Relaxed structures: P4/nmm PbClF(001) on P4/nmm BiOI(001)

5 cells of PbClF(001) on 5 of BiOI(001), with [1-20] along [120]; the film is strained by −2.3% and −2.3% in the plane and +3.2% along its normal. The learned potential PET-MAD placed the film on the substrate, for up to three pairs of terminations. DFT then relaxed up to 6 Å on each side of the interface, with the rest of the substrate held and the rest of the film rigid, and the same atoms of each slab alone.

The interface (20 Bi, 30 Cl, 30 F, 20 I, 20 O and 30 Pb atoms), relaxed in r2SCAN+rVV10:
150
Lattice="3.9947 7.9895 0 -7.9895 3.9947 0 0 0 53.76" pbc="T T F"
I -5.993 3.998 7.428
I -1.998 3.998 7.428
I 1.996 3.998 7.428
I -1.998 7.993 7.428
I 1.996 7.993 7.428
Bi -0.003 1.995 9.286
Bi -3.998 5.989 9.286
Bi -0.003 5.989 9.286
Bi -3.998 9.984 9.286
Bi -0.003 9.984 9.286
O 0 0 10.504
O -1.998 1.996 10.503
O -3.995 3.994 10.504
O 0 3.994 10.504
O -5.992 5.99 10.503
O -1.998 5.99 10.503
O 1.997 5.991 10.503
O -3.995 7.989 10.504
O 0 7.989 10.504
O -1.997 9.985 10.503
Bi -5.992 3.995 11.723
Bi -1.997 3.995 11.723
Bi 1.997 3.995 11.723
Bi -1.997 7.99 11.723
Bi 1.997 7.99 11.723
I -3.995 1.997 13.566
I 0 1.997 13.566
I -3.995 5.992 13.566
I 0 5.992 13.566
I -3.995 9.987 13.566
I -5.992 3.995 16.668
I -1.997 3.995 16.668
I 1.997 3.995 16.668
I -1.997 7.99 16.668
I 1.997 7.99 16.668
Bi -3.995 1.997 18.511
Bi 0 1.997 18.511
Bi -3.995 5.992 18.511
Bi 0 5.992 18.511
Bi -3.995 9.987 18.511
O -0.006 0.003 19.733
O -1.996 2 19.734
O -3.99 3.994 19.732
O -0.002 3.991 19.73
O -5.996 5.986 19.727
O -1.992 5.984 19.725
O 1.995 5.993 19.731
O -4.001 7.988 19.719
O 0.008 7.993 19.723
O -1.997 9.996 19.72
Bi -5.99 3.992 20.942
Bi -1.998 3.996 20.941
Bi -5.99 7.99 20.944
Bi -1.998 7.989 20.946
Bi 1.994 7.989 20.94
I -4.003 9.951 22.745
I -3.964 6.01 22.753
I -0.003 6.011 22.785
I -0.035 10.001 22.8
I 0.012 1.98 22.863
Cl 0.833 4.515 26.13
Cl -1.614 7.728 26.071
Cl -2.376 2.143 26.156
Cl -4.811 5.293 26.191
Cl -3.994 10.949 26.206
Pb 0.4 1.74 27.246
Pb -1.987 4.931 27.258
Pb 1.194 7.328 27.253
Pb -4.388 8.118 27.261
Pb -1.194 10.515 27.256
F -0.797 3.346 28.778
F -3.587 3.729 28.773
F -6.385 4.126 28.787
F 2.392 5.729 28.767
F -0.397 6.128 28.762
F -3.184 6.523 28.769
F -5.981 6.932 28.785
F 2.786 8.528 28.776
F -0.003 8.918 28.767
F -2.794 9.313 28.772
Pb -2.392 2.133 30.29
Pb 0.805 4.528 30.293
Pb -4.791 5.325 30.287
Pb -1.594 7.723 30.298
Pb -3.993 10.924 30.282
Cl 0.404 1.732 31.388
Cl -1.993 4.928 31.388
Cl 1.203 7.325 31.388
Cl -4.39 8.123 31.388
Cl -1.194 10.52 31.388
Cl -2.392 2.132 33.571
Cl 0.804 4.529 33.571
Cl -4.789 5.328 33.571
Cl -1.593 7.725 33.571
Cl -3.99 10.92 33.571
Pb 0.402 1.732 34.667
Pb -1.995 4.927 34.667
Pb 1.201 7.324 34.667
Pb -4.392 8.123 34.667
Pb -1.196 10.52 34.667
F -0.799 3.329 36.195
F -3.594 3.726 36.188
F -6.391 4.128 36.195
F 2.397 5.726 36.195
F -0.398 6.123 36.188
F -3.195 6.525 36.195
F -5.991 6.922 36.188
F 2.798 8.52 36.188
F 0 8.922 36.195
F -2.795 9.319 36.188
Pb -2.392 2.134 37.715
Pb 0.803 4.53 37.715
Pb -4.789 5.329 37.715
Pb -1.593 7.726 37.715
Pb -3.99 10.922 37.715
Cl 0.404 1.732 38.812
Cl -1.993 4.928 38.812
Cl 1.203 7.325 38.812
Cl -4.39 8.123 38.812
Cl -1.194 10.52 38.812
Cl -2.392 2.132 40.995
Cl 0.804 4.529 40.995
Cl -4.789 5.328 40.995
Cl -1.593 7.725 40.995
Cl -3.99 10.92 40.995
Pb 0.403 1.733 42.109
Pb -1.994 4.929 42.109
Pb 1.202 7.326 42.109
Pb -4.39 8.125 42.109
Pb -1.195 10.522 42.109
F -0.793 3.332 43.643
F -3.588 3.729 43.631
F -6.386 4.131 43.643
F 2.403 5.729 43.643
F -0.392 6.126 43.631
F -3.19 6.528 43.643
F -5.985 6.925 43.631
F 2.803 8.523 43.631
F 0.006 8.925 43.643
F -2.789 9.322 43.631
Pb -2.394 2.13 45.172
Pb 0.802 4.527 45.172
Pb -4.791 5.326 45.172
Pb -1.595 7.723 45.172
Pb -3.992 10.918 45.172
Cl 0.407 1.727 46.318
Cl -1.989 4.923 46.318
Cl 1.206 7.32 46.318
Cl -4.386 8.118 46.318
Cl -1.191 10.515 46.318

The strained slab of P4/nmm PbClF(001) alone (30 Cl, 30 F and 30 Pb atoms), relaxed in r2SCAN+rVV10:
90
Lattice="3.9947 7.9895 0 -7.9895 3.9947 0 0 0 33.6" pbc="T T F"
Cl -2.392 2.13 6.711
Cl 0.803 4.527 6.711
Cl -4.789 5.326 6.71
Cl -1.594 7.723 6.711
Cl -3.99 10.918 6.712
Pb -1.996 4.926 7.85
Pb 1.2 7.322 7.85
Pb -4.393 8.121 7.85
Pb -1.196 10.518 7.85
Pb 0.402 1.729 7.851
F -0.798 3.327 9.37
F -3.593 3.727 9.369
F -6.389 4.125 9.37
F 2.398 5.723 9.369
F -0.397 6.123 9.368
F -3.194 6.522 9.37
F -5.99 6.923 9.369
F 2.797 8.52 9.368
F 0.002 8.919 9.37
F -2.794 9.318 9.367
Pb -2.394 2.129 10.891
Pb 0.801 4.526 10.89
Pb -4.791 5.325 10.89
Pb -1.596 7.721 10.89
Pb -3.992 10.917 10.889
Cl 0.403 1.73 11.995
Cl -1.994 4.926 11.995
Cl 1.202 7.322 11.995
Cl -4.391 8.121 11.995
Cl -1.195 10.518 11.995
Cl -2.393 2.13 14.178
Cl 0.803 4.527 14.178
Cl -4.79 5.326 14.178
Cl -1.594 7.723 14.178
Cl -3.991 10.918 14.178
Pb 0.4 1.73 15.273
Pb -1.997 4.925 15.273
Pb 1.199 7.322 15.273
Pb -4.393 8.121 15.273
Pb -1.198 10.518 15.273
F -0.8 3.327 16.802
F -3.595 3.724 16.794
F -6.393 4.126 16.802
F 2.396 5.724 16.802
F -0.399 6.121 16.794
F -3.197 6.523 16.802
F -5.992 6.92 16.794
F 2.797 8.518 16.794
F -0.001 8.92 16.802
F -2.796 9.317 16.794
Pb -2.394 2.131 18.322
Pb 0.802 4.528 18.322
Pb -4.79 5.327 18.322
Pb -1.595 7.724 18.322
Pb -3.992 10.92 18.322
Cl 0.403 1.73 19.418
Cl -1.994 4.926 19.418
Cl 1.202 7.322 19.418
Cl -4.391 8.121 19.418
Cl -1.195 10.518 19.418
Cl -2.393 2.13 21.602
Cl 0.803 4.527 21.602
Cl -4.79 5.326 21.602
Cl -1.594 7.723 21.602
Cl -3.991 10.918 21.602
Pb 0.402 1.731 22.716
Pb -1.995 4.927 22.716
Pb 1.201 7.324 22.716
Pb -4.392 8.123 22.716
Pb -1.196 10.52 22.716
F -0.794 3.33 24.249
F -3.589 3.727 24.237
F -6.387 4.129 24.249
F 2.401 5.727 24.249
F -0.394 6.124 24.237
F -3.191 6.526 24.249
F -5.986 6.923 24.237
F 2.802 8.521 24.237
F 0.005 8.923 24.249
F -2.791 9.32 24.237
Pb -2.396 2.128 25.779
Pb 0.8 4.525 25.779
Pb -4.792 5.324 25.779
Pb -1.597 7.721 25.779
Pb -3.993 10.916 25.779
Cl 0.406 1.725 26.925
Cl -1.991 4.921 26.925
Cl 1.205 7.317 26.925
Cl -4.388 8.116 26.925
Cl -1.192 10.513 26.925
